Relaxed structures: P63/m AcBr3(10-11) on P4mm BaTiO3(100)

1 cell of AcBr3(10-11) on 4 of BaTiO3(100), with [1-210] along [010]; the film is strained by −1.6% and −4.3% in the plane and +1.4% along its normal. The learned potential PET-MAD placed the film on the substrate, for up to three pairs of terminations. DFT then relaxed up to 6 Å on each side of the interface, with the rest of the substrate held and the rest of the film rigid, and the same atoms of each slab alone.

The interface (10 Ac, 20 Ba, 30 Br, 60 O and 20 Ti atoms), relaxed in r2SCAN+rVV10:
140
Lattice="-7.9523 0 0 -3.9762 -8.0758 0 0 0 53.76" pbc="T T F"
Ba -7.943 -8.055 7.44
Ba -3.966 -8.055 7.44
O -9.947 -6.108 7.395
O -5.971 -6.108 7.395
Ba -7.943 -4.018 7.44
Ba -3.966 -4.018 7.44
O -5.971 -2.07 7.395
O -1.995 -2.07 7.395
O -7.961 -6.096 9.305
O -3.985 -6.096 9.305
Ti -9.925 -6.001 9.288
Ti -5.949 -6.001 9.288
O -9.943 -4.107 9.298
O -5.966 -4.107 9.298
O -7.961 -2.058 9.305
O -3.985 -2.058 9.305
Ti -5.949 -1.964 9.288
Ti -1.972 -1.964 9.288
O -5.966 -0.069 9.298
O -1.99 -0.069 9.298
Ba -7.949 -8.062 11.345
Ba -3.973 -8.062 11.345
O -9.943 -6.103 11.335
O -5.966 -6.103 11.335
Ba -7.949 -4.024 11.345
Ba -3.973 -4.024 11.345
O -5.966 -2.065 11.335
O -1.99 -2.065 11.335
O -7.952 -6.101 13.305
O -3.976 -6.101 13.305
Ti -9.94 -5.989 13.305
Ti -5.964 -5.989 13.305
O -9.94 -4.123 13.305
O -5.964 -4.123 13.305
O -7.952 -2.063 13.305
O -3.976 -2.063 13.305
Ti -5.964 -1.951 13.305
Ti -1.988 -1.951 13.305
O -5.964 -0.085 13.305
O -1.988 -0.085 13.305
Ba -7.952 -8.063 15.293
Ba -3.976 -8.063 15.293
O -9.94 -6.101 15.293
O -5.964 -6.101 15.293
Ba -7.952 -4.025 15.293
Ba -3.976 -4.025 15.293
O -5.964 -2.063 15.293
O -1.988 -2.063 15.293
O -7.952 -6.101 17.282
O -3.976 -6.101 17.282
Ti -9.94 -5.989 17.282
Ti -5.964 -5.989 17.282
O -9.94 -4.123 17.282
O -5.964 -4.123 17.282
O -7.952 -2.063 17.282
O -3.976 -2.063 17.282
Ti -5.964 -1.951 17.282
Ti -1.988 -1.951 17.282
O -5.964 -0.085 17.282
O -1.988 -0.085 17.282
Ba -7.952 -8.063 19.27
Ba -3.976 -8.063 19.27
O -9.94 -6.101 19.27
O -5.964 -6.101 19.27
Ba -7.952 -4.025 19.27
Ba -3.976 -4.025 19.27
O -5.964 -2.063 19.27
O -1.988 -2.063 19.27
O -3.944 -6.11 21.246
Ti -6.023 -5.982 21.246
O -7.905 -2.055 21.243
Ti -6.022 -1.929 21.236
Ti -2.051 -1.94 21.249
O -5.937 -0.091 21.249
O -7.912 -6.102 21.269
Ti -9.996 -5.986 21.271
O -9.921 -4.132 21.258
O -5.947 -4.135 21.259
O -3.931 -2.069 21.266
O -1.98 -0.092 21.255
O -9.973 -6.133 23.239
Ba -3.968 -4.06 23.249
O -1.932 -2.059 23.247
O -5.959 -2.041 23.235
Ba -7.951 -8.053 23.32
Ba -4.005 -8.055 23.266
O -5.942 -6.123 23.26
Ba -7.952 -3.998 23.255
O -7.972 -6.073 25.118
O -9.925 -4.133 25.113
O -5.932 -4.102 25.127
O -3.927 -2.084 25.114
Ti -6 -1.964 25.137
Ti -9.776 -5.916 25.215
Ti -5.935 -5.86 25.182
Ti -2.139 -2.054 25.176
O -4.085 -6.211 25.346
O -7.825 -2.043 25.338
O -6.023 -0.107 25.293
O -1.894 -0.239 25.372
Ac -0.014 -0.027 27.074
Br -6.286 -6.087 27.841
Br -9.836 -6.002 27.82
Br -5.608 -2.111 27.795
Br -1.875 -2.461 27.907
Ac -7.378 -3.712 29.653
Br -8.088 -0.534 30.264
Br -4.754 -4.685 30.754
Br -4.558 -1.003 31.143
Br -9.352 -5.584 31.346
Ac -2.813 -3.027 32.593
Br -7.526 -2.979 32.65
Ac -10.658 -8.005 33.222
Br -1.92 -0.125 33.419
Br -4.052 -5.379 34.246
Br -4.83 -2.057 34.7
Br -8.527 -6.47 35.035
Br -9.304 -3.146 35.492
Br -7.458 -0.326 36.325
Ac -2.7 -0.518 36.519
Ac -2.705 -5.491 37.181
Br -5.896 -5.687 37.378
Br -4.052 -2.865 38.205
Br -8.806 -7.619 38.659
Br -8.527 -3.957 38.994
Br -1.351 -0.633 39.451
Br -3.481 -5.888 40.284
Ac -6.676 -6.08 40.478
Ac -2.705 -2.978 41.14
Br -5.902 -3.106 41.246
Br -4.113 -0.289 42.083
Br -8.752 -5.006 42.751
Br -8.528 -1.231 42.782
Br -5.254 -5.949 43.322
Br -3.503 -3.152 44.268
Ac -6.697 -3.187 44.379
Ac -2.717 -0.136 44.889
Br -5.678 -0.421 45.535
Br -6.957 -5.509 46.471
Br -8.81 -1.961 46.497

The strained slab of P63/m AcBr3(10-11) alone (10 Ac and 30 Br atoms), relaxed in r2SCAN+rVV10:
40
Lattice="-7.9523 0 0 -3.9762 -8.0758 0 0 0 33.6" pbc="T T F"
Br -4.511 -3.93 7.109
Br -6.273 -0.379 7.153
Br -7.673 -5.449 8.046
Ac -10.619 -5.76 8.668
Ac -6.618 -2.704 9.17
Br -1.813 -2.779 9.361
Br -4.009 -8.021 10.284
Br -4.8 -4.664 10.771
Br -4.539 -1.006 10.928
Br -9.263 -5.702 11.52
Br -7.451 -2.84 12.327
Ac -2.654 -3.012 12.492
Ac -10.608 -7.979 13.171
Br -1.87 -0.099 13.368
Br -4.002 -5.353 14.195
Br -4.78 -2.031 14.649
Br -8.477 -6.444 14.985
Br -9.254 -3.12 15.441
Br -7.408 -0.3 16.274
Ac -2.65 -0.492 16.468
Ac -10.608 -5.465 17.13
Br -5.846 -5.661 17.327
Br -4.002 -2.839 18.154
Br -8.756 -7.593 18.608
Br -8.477 -3.93 18.944
Br -1.301 -0.607 19.4
Br -3.431 -5.862 20.233
Ac -6.626 -6.054 20.427
Ac -2.655 -2.951 21.089
Br -5.852 -3.079 21.195
Br -4.063 -0.263 22.032
Br -8.702 -4.98 22.7
Br -8.478 -1.205 22.731
Br -5.203 -5.923 23.272
Br -3.453 -3.126 24.217
Ac -6.646 -3.161 24.328
Ac -2.667 -0.11 24.838
Br -5.628 -0.395 25.484
Br -6.907 -5.483 26.42
Br -8.76 -1.935 26.446

The interface (10 Ac, 20 Ba, 30 Br, 60 O and 20 Ti atoms), relaxed in r2SCAN+rVV10:
140
Lattice="-7.9523 0 0 -3.9762 -8.0758 0 0 0 53.76" pbc="T T F"
O -7.856 -6.147 6.826
O -3.88 -6.147 6.826
O -9.894 -4.189 6.848
O -5.917 -4.189 6.848
O -7.856 -2.109 6.826
O -3.88 -2.109 6.826
O -5.917 -0.151 6.848
O -1.941 -0.151 6.848
Ti -10.016 -5.98 6.958
Ti -6.04 -5.98 6.958
Ti -6.04 -1.942 6.958
Ti -2.064 -1.942 6.958
Ba -7.971 -8.067 8.759
Ba -3.995 -8.067 8.759
O -9.918 -6.109 8.838
O -5.942 -6.109 8.838
Ba -7.971 -4.029 8.759
Ba -3.995 -4.029 8.759
O -5.942 -2.072 8.838
O -1.966 -2.072 8.838
O -7.904 -6.114 10.826
O -3.928 -6.114 10.826
Ti -10.009 -5.975 10.843
Ti -6.033 -5.975 10.843
O -9.921 -4.141 10.828
O -5.945 -4.141 10.828
O -7.904 -2.076 10.826
O -3.928 -2.076 10.826
Ti -6.033 -1.937 10.843
Ti -2.057 -1.937 10.843
O -5.945 -0.103 10.828
O -1.969 -0.103 10.828
Ba -7.952 -8.063 12.812
Ba -3.976 -8.063 12.812
O -9.94 -6.101 12.812
O -5.964 -6.101 12.812
Ba -7.952 -4.025 12.812
Ba -3.976 -4.025 12.812
O -5.964 -2.063 12.812
O -1.988 -2.063 12.812
O -7.952 -6.101 14.8
O -3.976 -6.101 14.8
Ti -9.94 -5.989 14.8
Ti -5.964 -5.989 14.8
O -9.94 -4.123 14.8
O -5.964 -4.123 14.8
O -7.952 -2.063 14.8
O -3.976 -2.063 14.8
Ti -5.964 -1.951 14.8
Ti -1.988 -1.951 14.8
O -5.964 -0.085 14.8
O -1.988 -0.085 14.8
Ba -7.952 -8.063 16.788
Ba -3.976 -8.063 16.788
O -9.94 -6.101 16.788
O -5.964 -6.101 16.788
Ba -7.952 -4.025 16.788
Ba -3.976 -4.025 16.788
O -5.964 -2.063 16.788
O -1.988 -2.063 16.788
O -7.952 -6.101 18.776
O -3.976 -6.101 18.776
Ti -9.94 -5.989 18.776
Ti -5.964 -5.989 18.776
O -9.94 -4.123 18.776
O -5.964 -4.123 18.776
O -7.952 -2.063 18.776
O -3.976 -2.063 18.776
Ti -5.964 -1.951 18.776
Ti -1.988 -1.951 18.776
O -5.964 -0.085 18.776
O -1.988 -0.085 18.776
Ba -7.95 -8.067 20.738
Ba -3.974 -8.064 20.741
O -9.944 -6.102 20.744
O -5.966 -6.108 20.745
Ba -7.95 -4.029 20.739
Ba -3.975 -4.029 20.736
O -5.97 -2.061 20.746
O -1.988 -2.061 20.759
O -7.961 -6.099 22.762
O -3.986 -6.092 22.774
Ti -9.919 -6.009 22.795
Ti -5.955 -6.009 22.794
O -9.935 -4.103 22.769
O -5.977 -4.102 22.767
O -7.965 -2.049 22.785
Ti -5.954 -1.957 22.795
O -3.983 -2.043 22.765
Ti -1.97 -1.971 22.797
O -5.973 -0.059 22.773
O -1.988 -0.072 22.794
Ba -7.948 -8.063 24.649
Ba -3.979 -4.026 24.587
Ba -3.972 -8.049 24.675
O -9.933 -6.104 24.686
O -5.986 -6.1 24.678
Ba -7.933 -4.019 24.657
O -5.965 -2.054 24.681
O -2.002 -2.092 24.719
Br -2.067 -0.133 27.75
Br -4.303 -4.847 27.794
Br -7.526 -3.265 28.379
Ac -2.471 -2.862 29.175
Ac -6.466 -5.913 29.783
Br -9.586 -5.837 29.938
Br -3.818 -0.602 30.817
Br -4.624 -3.918 31.318
Br -4.35 -7.587 31.497
Br -9.062 -2.887 32.018
Br -7.269 -5.75 32.898
Ac -10.424 -5.563 33.052
Ac -2.468 -0.608 33.714
Br -5.658 -0.412 33.911
Br -3.815 -3.234 34.737
Br -4.592 -6.556 35.192
Br -8.29 -2.142 35.527
Br -9.066 -5.466 35.984
Br -3.244 -0.211 36.816
Ac -6.439 -0.019 37.011
Ac -2.468 -3.121 37.673
Br -5.658 -2.926 37.87
Br -3.815 -5.748 38.696
Br -0.616 -0.994 39.151
Br -8.29 -4.656 39.486
Br -9.066 -7.98 39.943
Br -3.244 -2.725 40.775
Ac -6.439 -2.533 40.97
Ac -10.42 -5.635 41.632
Br -5.665 -5.507 41.738
Br -7.852 -0.247 42.575
Br -8.514 -3.607 43.243
Br -8.291 -7.382 43.274
Br -5.016 -2.663 43.814
Br -3.265 -5.46 44.76
Ac -6.459 -5.425 44.871
Ac -6.456 -0.401 45.381
Br -1.464 -0.115 46.026
Br -8.573 -6.652 46.989
Br -6.719 -3.104 46.963
